Relaxed surfaces of ScSbRhLi (F-43m)

Miller indices refer to the conventional cell with roughly a = 6.3 Å. A slab's termination, or an adsorbate's site, needn't be the most stable one. Unless it was free, the lattice is the bulk crystal's, which may come from another functional.

A (110) slab (7 Li, 7 Rh, 7 Sb and 7 Sc atoms), relaxed in PBEsol with the first 12 atoms held:
28
Lattice="4.4962 0 0 0 6.3586 0 0 0 28.3887" pbc="T T F"
Sc 0 0 11.946
Rh 2.248 1.59 11.946
Sb 0 3.179 11.946
Li 2.248 4.769 11.946
Sb 2.248 0 14.194
Li 0 1.59 14.194
Sc 2.248 3.179 14.194
Rh 0 4.769 14.194
Sc 0 0 16.442
Rh 2.248 1.59 16.442
Sb 0 3.179 16.442
Li 2.248 4.769 16.442
Li 2.248 3.843 6.081
Sb 0 3.187 7.378
Sc 0 6.33 7.539
Rh 2.248 1.601 7.687
Sc 2.248 3.246 9.605
Li 0 1.633 9.709
Rh 0 4.813 9.747
Sb 2.248 6.323 9.708
Rh 0 4.813 18.641
Li 0 1.633 18.68
Sb 2.248 6.323 18.681
Sc 2.248 3.246 18.784
Rh 2.248 1.601 20.702
Sc 0 6.33 20.849
Sb 0 3.187 21.011
Li 2.248 3.843 22.308

A (111) slab (4 Li, 4 Rh, 4 Sb and 4 Sc atoms), relaxed in PBEsol with the first 6 atoms held:
16
Lattice="4.4962 0 0 -2.2481 3.8939 0 0 0 28.6668" pbc="T T F"
Sb 2.248 1.298 12.039
Rh 0 0 12.957
Sc 0 2.596 13.875
Li 2.248 1.298 14.792
Sb 0 0 15.71
Rh 0 2.596 16.628
Li 0 0 7.337
Sb 0 2.596 8.434
Rh 2.248 1.298 9.323
Sc 0 0 10.171
Li 0 2.596 11.124
Sc 2.248 1.298 17.539
Li 0 0 18.422
Sb 0 2.596 19.455
Rh 2.248 1.298 20.168
Sc 0 0 21.159

A (331) slab (7 Li, 7 Rh, 7 Sb and 7 Sc atoms), relaxed in PBEsol with the first 10 atoms held:
28
Lattice="4.4962 0 0 2.2481 9.7993 0 0 0 24.7467" pbc="T T F"
Sb 2.248 0.516 10.732
Rh 2.248 8.768 11.097
Sc 4.496 7.221 11.462
Li 2.248 5.673 11.826
Sb 4.496 4.126 12.191
Rh 2.248 2.579 12.556
Sc 4.496 1.032 12.92
Li 4.496 9.284 13.285
Sb 2.248 7.736 13.65
Rh 4.496 6.189 14.014
Li 2.248 4.501 7.295
Sb 4.496 2.962 7.812
Li 4.496 7.087 7.815
Rh 2.248 1.629 8.395
Sc 2.248 9.771 8.621
Sb 2.248 6.742 9.25
Rh 4.496 5.135 9.667
Sc 2.248 3.639 9.995
Li 4.496 2.094 10.382
Sc 2.248 4.732 14.457
Li 4.496 3.151 14.694
Sb 2.248 1.472 15.123
Rh 4.496 0.014 15.369
Sc 4.496 8.18 15.834
Rh 2.248 3.549 16.683
Sb 4.496 5.157 16.658
Sc 4.496 2.023 17.147
Li 2.248 6.273 17.617

A (210) slab (16 Li, 16 Rh, 16 Sb and 16 Sc atoms), relaxed in PBEsol:
64
Lattice="6.3586 0 0 0 14.2183 0 0 0 26.2747" pbc="T T F"
Li 1.63 2.522 7.211
Li 2.625 11.592 7.383
Li 5.579 4.582 7.566
Rh 4.726 1.896 7.83
Sb 2.971 14.191 8.021
Sb 6.296 7.164 8.146
Sc 6.289 14.195 8.244
Sc 3.283 7.037 8.357
Rh 1.592 5.129 9.067
Rh 4.666 12.146 9.061
Sc 6.268 9.996 9.439
Sb 3.074 9.923 9.483
Sb 0.051 2.892 9.561
Sc 3.25 2.992 9.589
Li 4.621 0.704 10.262
Rh 1.507 0.758 10.336
Li 1.468 7.832 10.369
Rh 4.669 7.889 10.398
Sc 6.234 5.687 10.928
Sc 3.021 12.751 10.853
Sb 6.324 12.794 10.983
Sb 3.156 5.717 11.097
Li 4.69 10.655 11.609
Li 1.547 3.581 11.725
Rh 1.462 10.626 11.673
Rh 4.726 3.564 11.762
Sb 3.143 1.415 12.412
Sc 6.303 1.417 12.397
Sb 6.283 8.536 12.49
Sc 3.088 8.553 12.471
Li 1.582 13.498 13.09
Rh 4.688 13.487 13.098
Rh 1.508 6.419 13.177
Li 4.761 6.408 13.185
Sb 3.104 11.369 13.784
Sc 6.267 11.353 13.804
Sc 3.124 4.27 13.878
Sb 6.322 4.272 13.862
Rh 1.547 2.123 14.513
Li 4.727 2.106 14.55
Rh 4.642 9.279 14.602
Li 1.511 9.251 14.666
Sb 6.336 14.189 15.178
Sc 3.054 0 15.347
Sb 3.145 7.112 15.292
Sc 6.2 7.155 15.422
Rh 4.686 4.93 15.939
Rh 1.489 12.017 15.876
Li 4.647 12.073 15.905
Li 1.441 4.984 16.013
Sc 0.071 2.695 16.686
Sb 3.23 2.795 16.714
Sc 3.089 9.909 16.835
Sb 6.253 9.982 16.792
Rh 4.772 0.559 17.207
Rh 1.487 7.76 17.214
Sc 0.104 12.869 17.918
Sc 3.109 5.711 18.031
Sb 3.117 12.742 18.128
Sb 6.15 5.714 18.253
Rh 1.546 3.791 18.445
Li 2.4 1.106 18.709
Li 5.804 8.313 18.892
Li 4.81 3.165 19.063
